Relaxed structures: amorphous Zn75W20Ga5 oxide

A learned potential made each cell by melting and quenching, and DFT then relaxed it at 0 K.

A cell of the glass, with its volume free (Ga2O58W8Zn31), relaxed in r2SCAN+rVV10:
99
Lattice="10.8985 0 0 0 10.8985 0 0 0 10.8985" pbc="T T T"
O 3.17 4.22 0.019
Zn 7.435 2.027 0.109
O 0.444 0.223 0.23
O 7.965 0.087 0.588
Zn 4.819 1.506 0.62
W 6.2 6.183 0.572
O 6.467 7.983 0.574
W 2.142 10.89 0.625
Zn 3.048 6.067 0.779
O 1.243 6.722 0.752
O 2.895 1.623 0.91
O 0.671 3.48 1.176
O 7.695 5.447 1.19
O 4.782 10.551 1.251
Zn 9.747 10.89 1.319
O 6.298 2.145 1.747
O 4.854 5.776 1.658
Zn 2.633 3.407 1.79
Zn 0.435 5.405 1.76
O 10.43 9.031 1.962
Zn 6.757 0.216 2.084
O 2.116 9.961 2.154
O 9.705 1.373 2.667
Ga 10.608 2.97 2.694
O 9.97 4.844 3.035
Zn 8.244 5.868 3
O 1.989 5.049 3.06
O 4.585 8.176 3.14
Zn 4.191 10.052 3.089
Zn 5.675 2.949 3.349
O 1.911 7.657 3.336
O 3.794 3.261 3.4
W 0.593 8.812 3.418
Zn 6.344 8.367 3.572
O 6.285 10.407 3.719
O 1.157 2.63 3.819
O 7.954 7.56 3.781
O 6.89 4.559 3.865
O 0.666 10.362 4.313
Zn 3.585 7.158 4.355
Zn 9.852 0.783 4.505
W 2.534 4.102 4.576
O 10.49 7.81 4.608
O 3.517 0.166 4.655
Zn 10.531 5.858 4.74
O 9.14 2.8 4.935
Zn 1.695 1.087 5.001
O 6.433 2.197 5.003
W 7.78 3.91 5.316
O 3.624 5.425 5.269
Zn 8.693 8.56 5.273
Ga 6.766 0.289 5.406
O 8.558 10.536 5.351
O 0.911 4.717 5.546
O 8.796 5.416 5.673
O 3.172 8.546 5.67
O 2.672 2.745 5.84
O 10.895 1.276 6.202
Zn 10.891 3.167 6.16
O 5.593 9.845 6.178
W 3.665 10.157 6.274
Zn 5.669 2.469 6.946
O 6.957 4.01 6.901
O 5.864 6.816 6.991
O 2.092 10.674 7
O 8.338 8.185 7.13
Zn 9.022 0.682 7.165
O 7.144 1.043 7.223
Zn 4.509 5.536 7.162
Zn 7.672 6.31 7.236
O 4.388 0.884 7.385
Zn 6.247 8.591 7.593
Zn 3.039 2.3 7.742
O 9.647 3.24 7.697
O 4.401 3.724 7.831
O 3.895 8.988 8.041
Zn 0.707 0.599 8.126
O 2.924 6.372 8.117
Zn 9.661 8.824 8.37
O 9.965 10.676 8.507
Zn 5.881 0.486 8.652
O 8.46 5.611 8.848
O 1.661 2.024 8.981
W 2.812 7.907 8.965
O 1.047 8.26 9.024
W 9.474 4.203 9.184
O 6.235 9.614 9.309
O 0.182 4.826 9.614
Zn 4.694 3.797 9.735
O 5.745 2.048 9.913
O 5.828 5.427 9.907
O 9.253 8.202 10.145
Zn 1.459 3.423 10.228
O 2.864 9.966 10.191
O 8.843 3.14 10.483
O 3.77 7.544 10.504
Zn 7.791 9.308 10.474
Zn 10.875 7.746 10.816
Zn 4.946 9.196 10.8

A cell of the glass, with its volume free (Ga2O57W8Zn30), relaxed in r2SCAN+rVV10:
97
Lattice="10.5757 0 0 0 10.5757 0 0 0 10.5757" pbc="T T T"
Zn 1.431 4.962 0.147
Zn 9.17 5.79 0.064
Zn 4.49 5.007 0.212
Zn 1.568 9.603 0.169
O 8.304 10.135 0.223
O 4.329 3.144 0.3
O 9.394 2.113 0.501
Zn 0.749 2.18 0.736
Zn 3.365 7.696 0.77
O 2.84 5.883 0.98
W 8.002 1.162 1.084
O 5.955 0.569 1.153
O 9.565 7.611 1.268
O 5.652 5.863 1.495
O 0.951 0.478 1.682
Zn 4.668 2.12 1.834
O 4.943 8.311 1.814
O 0.974 3.839 1.855
O 8.732 5.122 1.916
O 1.994 8.714 1.877
O 7.301 2.593 2.138
Zn 6.783 4.434 2.201
O 3.506 0.533 2.563
Zn 0.451 7.715 2.565
Zn 5.204 10.038 2.613
O 8.696 0.498 2.662
Zn 8.444 6.858 2.792
Ga 10.142 4.434 2.899
Zn 2.301 5.036 2.883
W 5.189 6.928 3.066
W 1.865 10.35 3.151
O 5.102 3.346 3.285
O 0.507 5.995 3.488
O 6.682 5.943 3.682
O 3.636 6.283 3.65
Zn 9.858 1.432 4.035
Zn 6.541 2.222 3.987
O 0.609 9.13 3.98
O 6.085 0.326 4.143
Zn 7.766 9.955 4.087
O 1.256 1.177 4.2
O 8.394 8.155 4.15
O 9.706 3.348 4.312
O 5.646 8.151 4.319
O 3.042 9.504 4.473
O 2.202 4.211 4.798
Zn 4.151 3.799 4.853
Zn 4.397 0.119 5.154
O 8.634 5.675 5.168
O 9.2 0.15 5.31
Zn 0.922 5.648 5.421
Zn 7.119 7.084 5.392
O 7.523 2.849 5.525
Zn 9.778 8.75 5.45
Zn 1.946 2.433 5.551
Zn 2.048 8.385 5.703
O 3.897 1.936 5.759
O 4.886 5.137 6.039
W 8.732 4.163 6.054
O 0.411 7.366 6.336
O 10.497 4.388 6.635
Zn 8.367 1.073 6.737
O 8 8.783 6.742
O 4.683 9.52 6.737
O 6.004 7.263 7.087
O 3.175 7.377 7.073
O 6.598 0.5 7.193
O 0.985 1.886 7.201
O 1.693 9.766 7.161
Zn 4.965 1.677 7.342
O 7.738 4.945 7.437
W 6.386 9.209 7.43
W 4.121 5.893 7.455
O 8.74 2.747 7.795
O 2.789 4.762 7.811
O 9.478 0.147 8.132
W 0.646 0.348 8.097
O 5.696 3.337 8.076
Zn 0.847 3.983 8.247
Zn 3.379 9.426 8.184
Zn 10.534 7.179 8.27
Zn 6.98 6.444 8.658
O 4.067 0.81 8.808
W 7.303 3.337 8.837
O 5.005 5.964 9.091
O 6.258 9.11 9.195
O 8.598 7.251 9.272
O 0.148 5.566 9.411
O 0.288 8.863 9.411
Zn 3.212 2.288 9.612
O 1.349 0.719 9.695
O 1.576 3.225 9.835
O 7.141 1.918 9.902
O 7.497 4.693 10.01
O 3.425 9.102 10.052
Zn 5.042 10.371 10.218
Ga 9.223 8.655 10.322

A cell of the glass, with its volume free (Ga2O57W8Zn30), relaxed in r2SCAN+rVV10:
97
Lattice="10.9852 0 0 0 10.9852 0 0 0 10.9852" pbc="T T T"
Zn 7.185 6.657 0.005
O 5.788 5.39 0.402
O 5.173 2.414 0.582
O 2.327 1.095 0.658
Zn 8.753 1.69 0.778
Zn 4.346 8.727 0.808
Zn 5.874 0.641 0.883
O 8.012 3.515 0.923
O 2.714 4.638 0.982
O 10.565 4.696 0.96
Zn 3.441 2.888 1.093
O 3.015 7.407 1.181
O 9.318 9.034 1.347
Zn 4.34 5.952 1.444
Zn 10.181 7.201 1.464
O 8.348 6.505 1.623
O 1.247 9.868 1.898
O 5.863 8.363 1.959
Zn 1.246 4.844 2.165
Zn 10.396 10.35 2.227
Zn 7.725 8.223 2.279
W 2.439 0.343 2.363
Zn 8.318 4.716 2.368
O 9.585 1.193 2.453
Zn 1.921 8.001 2.678
O 3.697 10.108 2.724
O 6.255 0.544 2.789
O 0.5 6.608 2.759
O 3.501 1.827 2.85
Zn 8.079 0.386 3.448
O 4.098 6.008 3.364
Zn 5.654 9.683 3.352
Zn 10.805 2.246 3.649
O 1.28 0.776 3.738
O 0.868 3.847 3.745
Zn 5.18 1.704 3.907
O 5.664 3.619 3.86
O 7.817 9.391 3.898
O 8.965 4.462 4.084
Zn 10.585 5.551 4.196
O 10.12 10.168 4.197
W 4.897 5.038 4.622
O 9.131 7.137 4.606
O 2.026 8.478 4.558
Zn 0.962 10.138 4.963
W 9.164 8.823 5.174
O 5.227 9.811 5.219
O 7.498 0.978 5.257
O 6.207 6.023 5.327
O 10.159 2.102 5.504
Zn 1.692 4.122 5.51
Zn 8.075 5.433 5.483
Zn 3.617 8.943 5.515
O 4.489 1.606 5.772
O 3.602 4.601 5.769
O 0.529 5.647 5.967
Zn 1.387 7.388 6.115
O 10.74 8.77 6.089
W 8.56 2.018 6.265
O 2.392 10.623 6.283
O 1.821 2.475 6.502
O 7.759 3.614 6.544
O 8.057 9.144 6.62
Ga 6.259 9.793 6.701
W 3.064 1.251 6.771
O 3.303 7.538 6.86
O 8.515 6.078 7.315
Zn 10.42 5.827 7.572
O 5.766 8.179 7.574
O 8.735 1.225 7.82
Zn 7.623 7.593 8.036
O 5.512 5.596 8.142
O 0.579 7.488 8.086
Zn 7.23 4.621 8.215
O 6.146 10.838 8.178
W 4.31 6.9 8.317
O 3.418 1.202 8.514
Zn 7.121 1.255 9.055
O 10.858 4.753 9.121
O 2.907 6.039 9.07
O 6.752 3.097 9.285
W 0.581 8.563 9.507
Zn 5.841 9.448 9.511
O 10.12 9.566 9.505
O 2.032 9.584 9.566
O 4.597 7.869 9.831
O 8.316 5.28 9.926
O 7.445 8.244 9.887
Zn 3.15 0.162 10.096
O 9.788 2.459 10.237
W 9.744 4.228 10.42
Zn 8.522 9.68 10.673
O 7.617 0.408 10.843
Zn 2.195 6.176 10.816
O 0.489 7.355 10.866
O 4.742 10.386 10.881
Ga 6.351 3.674 10.983

A cell of the glass, with its volume free (Ga2O57W8Zn30), relaxed in r2SCAN+rVV10:
97
Lattice="10.907 0 0 0 10.907 0 0 0 10.907" pbc="T T T"
Zn 10.328 8.712 0.045
O 0.762 7.363 0.136
O 8.883 6.985 0.167
O 4.641 0.578 0.314
Zn 1.331 2.287 0.319
O 3.158 3.284 0.334
Zn 9.39 3.431 0.312
O 8.958 9.992 0.337
Zn 6.718 2.925 0.438
O 3.268 6.153 0.482
O 0.371 3.976 0.56
O 5.628 8.812 0.676
O 7.91 4.439 1.09
W 4.489 10.037 1.298
O 2.783 9.378 1.4
W 3.472 4.665 1.458
Zn 2.105 7.412 1.501
Zn 10.32 0.417 1.657
Zn 8.784 5.998 1.856
O 9.678 2.211 2.013
O 1.466 1.388 2.085
O 5.117 4.785 2.057
O 6.62 2.216 2.261
Zn 10.789 3.744 2.493
O 2.215 4.938 2.689
Zn 6.796 4.253 2.774
O 10.572 9.925 2.881
O 5.012 10.449 2.929
O 7.166 6.404 3.044
Zn 1.525 9.59 3.029
O 3.635 2.654 3.078
O 10.136 5.451 3.211
Zn 8.375 2.065 3.323
O 1.701 7.658 3.363
Zn 5.858 1.121 3.68
W 2.181 1.89 3.683
Zn 1.024 5.835 3.919
O 7.797 9.019 3.873
O 0.859 3.125 4.06
O 2.26 0.089 4.223
O 7.855 3.851 4.323
W 7.263 7.446 4.512
Zn 9.591 9.53 4.492
O 7.618 1.122 4.807
Zn 9.28 4.938 4.966
O 4.835 1.488 5.27
Zn 1.575 7.842 5.361
O 8.594 6.75 5.477
O 5.762 7.453 5.469
O 10.441 1.107 5.553
Zn 1.019 10.767 5.717
O 2.39 2.248 5.76
Zn 7.055 2.88 5.75
O 1.424 5.948 5.842
O 0.142 9.014 5.787
O 3.238 8.501 5.956
Zn 0.437 2.762 6.173
Ga 8.804 0.74 6.314
O 8.562 9.788 6.409
O 5.492 3.569 6.628
O 10.09 4.22 6.576
W 4.083 2.298 6.701
W 4.382 8.047 7.224
O 8.001 2.142 7.319
Zn 2.667 5.349 7.325
Zn 10.895 5.842 7.273
O 5.574 9.342 7.3
O 1.811 0.051 7.45
O 4.49 6.202 7.553
Zn 10.128 9.101 7.559
O 3.278 3.611 7.807
Zn 7.332 9.613 7.856
O 4.579 1.204 8.032
O 9.69 7.204 8.081
O 0.324 2.254 8.235
O 9.814 0.163 8.282
Zn 9.392 3.24 8.289
Zn 5.43 4.602 8.364
O 1.41 6.091 8.635
Zn 6.664 1.727 8.743
O 3.455 8.426 8.711
W 0.832 0.563 8.846
O 7.136 5.467 8.784
O 7.537 8.109 9.148
W 8.481 6.495 9.326
Zn 1.728 7.926 9.338
O 0.509 9.473 9.25
O 9.658 4.946 9.41
O 7.194 10.861 9.367
O 5.634 3.104 9.729
O 2.248 1.115 9.888
Zn 4.021 1.976 9.903
Ga 8.959 0.51 9.953
O 8.385 2.306 10.02
Zn 0.58 5.469 10.278
O 10.762 0.903 10.654
Zn 7.225 9.305 10.7

A cell of the glass, with its volume free (Ga2O57W8Zn30), relaxed in r2SCAN+rVV10:
97
Lattice="10.7592 0 0 0 10.7592 0 0 0 10.7592" pbc="T T T"
O 6.404 0.5 0.112
O 3.95 1.488 0.061
Zn 7.749 1.929 0.241
Zn 4.757 3.402 0.214
Zn 10.729 9.454 0.186
O 6.613 3.473 0.537
Zn 8.177 7.201 0.53
O 1.76 8.732 0.453
W 1.009 6.592 0.712
Zn 5.074 6.794 0.713
O 10.162 7.499 0.717
O 9.538 2.459 0.775
O 0.479 4.967 1.149
O 1.334 1.302 1.386
Zn 9.513 4.222 1.585
O 9.719 10.299 1.606
O 3.496 3.385 1.733
Zn 5.719 10.007 1.701
O 7.451 8.785 1.795
O 2.372 6.694 1.927
W 3.009 1.568 1.958
O 8.273 5.618 2.014
Zn 2.903 8.884 2.053
O 3.928 10.744 2.088
O 5.243 5.574 2.2
O 4.77 8.247 2.163
Zn 10.315 1.52 2.307
Zn 6.742 4.366 2.28
O 7.038 0.451 2.635
Zn 3.25 5.041 2.791
W 8.521 9.743 2.906
O 10.168 3.305 3.341
O 1.704 9.725 3.442
Ga 5.146 6.976 3.539
O 7.118 2.956 3.639
O 9.206 0.694 3.747
O 2.819 1.839 3.692
Zn 8.366 6.483 3.72
O 9.373 8.333 3.658
O 1.692 4.586 4.095
W 7.122 1.317 4.367
O 3.905 5.982 4.388
O 6.721 7.195 4.456
O 7.409 9.919 4.637
O 9.758 5.61 4.719
W 0.108 4.187 4.793
O 5.481 1.232 5.026
O 3.694 8.75 5.111
W 2.023 9.429 5.159
O 1.177 7.741 5.42
Zn 10.02 0.834 5.549
Zn 3.638 1.605 5.455
Zn 10.068 8.182 5.526
O 0.213 2.487 5.693
Zn 3.053 5.011 5.731
Ga 6.975 8.482 5.819
O 8.124 1.505 5.927
O 2.429 0.243 6.013
O 0.15 9.985 6.032
O 3.232 3.219 6.473
O 0.729 4.789 6.617
O 8.562 8.111 6.605
Zn 3.98 7.92 6.897
O 8.961 4.019 7.145
Zn 1.418 2.758 7.214
Zn 1.387 6.949 7.233
O 5.797 8.241 7.197
O 3.182 6.185 7.251
Zn 7.779 2.384 7.626
Zn 4.641 3.32 7.771
O 2.246 8.752 7.792
Zn 0.965 10.272 7.903
O 10.369 6.684 7.98
O 6.562 0.199 8.211
W 10.06 4.868 8.237
O 4.169 1.376 8.252
O 6.396 3.494 8.33
Zn 9.195 8.161 8.413
O 1.158 1.32 8.656
O 0.504 3.725 8.983
Zn 3.319 5.624 9.087
Zn 6.121 7.812 9.053
O 10.264 9.718 9.108
O 8.665 1.564 9.176
Zn 8.319 10.449 9.261
W 5.247 0.428 9.39
Zn 2.656 2.113 9.483
O 3.625 3.83 9.469
Zn 2.844 8.515 9.62
O 4.537 9.602 9.62
Zn 7.019 4.66 9.701
O 9.001 5.021 9.688
O 7.83 8.642 9.697
Zn 10.446 2.053 9.803
O 1.566 6.328 9.799
O 4.234 7.138 9.799
O 6.677 6.4 10.367

A cell of the glass, with its volume free (Ga2O57W8Zn30), relaxed in r2SCAN+rVV10:
97
Lattice="11.1078 0 0 0 11.1078 0 0 0 11.1078" pbc="T T T"
O 4.611 0.673 0.123
Ga 2.926 1.492 0.143
O 3.748 9.046 0.128
Zn 6.284 1.694 0.258
Zn 5.185 5.025 0.422
O 9.419 7.332 0.506
Zn 1.947 8.58 0.502
W 1.812 5.335 0.555
O 10.049 1.105 1.243
O 0.757 4.065 1.229
O 3.424 4.841 1.346
O 0.23 9.464 1.269
Zn 0.67 0.338 1.394
Zn 9.997 3.15 1.382
O 1.437 6.863 1.371
Zn 4.297 10.229 1.433
W 9.822 8.559 1.712
O 8.549 9.808 1.71
O 7.379 2.026 1.781
O 2.39 1.017 1.866
O 8.794 4.883 1.857
O 5.86 4.591 2.308
Zn 8.579 0.607 2.433
O 2.572 9.167 2.554
O 4.921 10.922 3.03
Zn 6.105 1.488 3.065
W 7.485 4.876 3.058
O 10.433 2.823 3.33
Zn 4.069 4.203 3.309
O 9.994 7.887 3.339
Zn 3.293 1.214 3.545
O 2.259 3.205 3.551
O 7.327 6.488 3.779
O 4.762 2.408 4.037
O 7.605 0.537 4.094
W 0.667 3.516 4.279
W 2.622 9.148 4.304
O 7.876 3.786 4.404
Zn 5.865 10.106 4.448
O 0.424 5.247 4.531
O 4.17 8.384 4.819
O 2.471 10.902 4.834
O 3.991 5.226 4.924
O 1.264 8.214 4.907
Zn 10.857 7.023 4.955
Zn 8.356 2.095 5.108
O 7.241 9.144 5.36
Zn 7.704 7.305 5.548
Zn 4.869 6.667 5.625
Zn 8.456 10.527 5.63
O 9.691 0.828 5.729
O 0.669 2.603 5.82
Zn 5.199 1.712 5.857
O 9.412 6.797 6.122
O 5.095 10.8 6.137
Zn 3.922 4.082 6.448
O 6.968 1.988 6.507
O 3.452 2.138 6.632
Zn 3.302 0.099 6.71
Ga 0.037 1.064 6.729
O 6.186 7.151 6.866
Zn 6.09 9.255 7.126
O 0.744 10.516 7.222
Zn 9.267 5.788 7.625
O 1.29 6.976 7.615
O 7.777 10.695 7.611
O 2.338 4.343 7.687
O 5.274 4.413 7.792
O 10.821 4.669 8.035
W 7.251 1.192 8.202
Zn 2.362 2.309 8.268
O 0.467 1.722 8.418
O 8.533 2.511 8.43
Zn 6.205 5.965 8.483
O 2.8 0.135 8.569
O 5.49 1.389 8.619
W 1.303 5.537 8.55
O 5.325 9.284 8.836
Zn 10.371 3.023 9.1
O 8.171 5.59 9.112
W 0.968 10.547 9.105
Zn 4.697 3.314 9.197
Zn 4.517 10.833 9.48
O 10.332 10.631 9.578
O 1.383 8.93 9.668
Zn 7.712 3.814 9.828
O 2.665 5.717 9.98
O 7.502 0.765 10.099
O 2.994 2.879 10.075
Zn 4.894 8.009 10.144
O 0.334 5.665 10.283
O 5.658 6.363 10.314
O 6.03 3.488 10.629
O 1.464 0.435 10.662
O 9.486 3.62 10.69
Zn 9.499 5.64 10.69
Zn 9.217 0.467 10.754
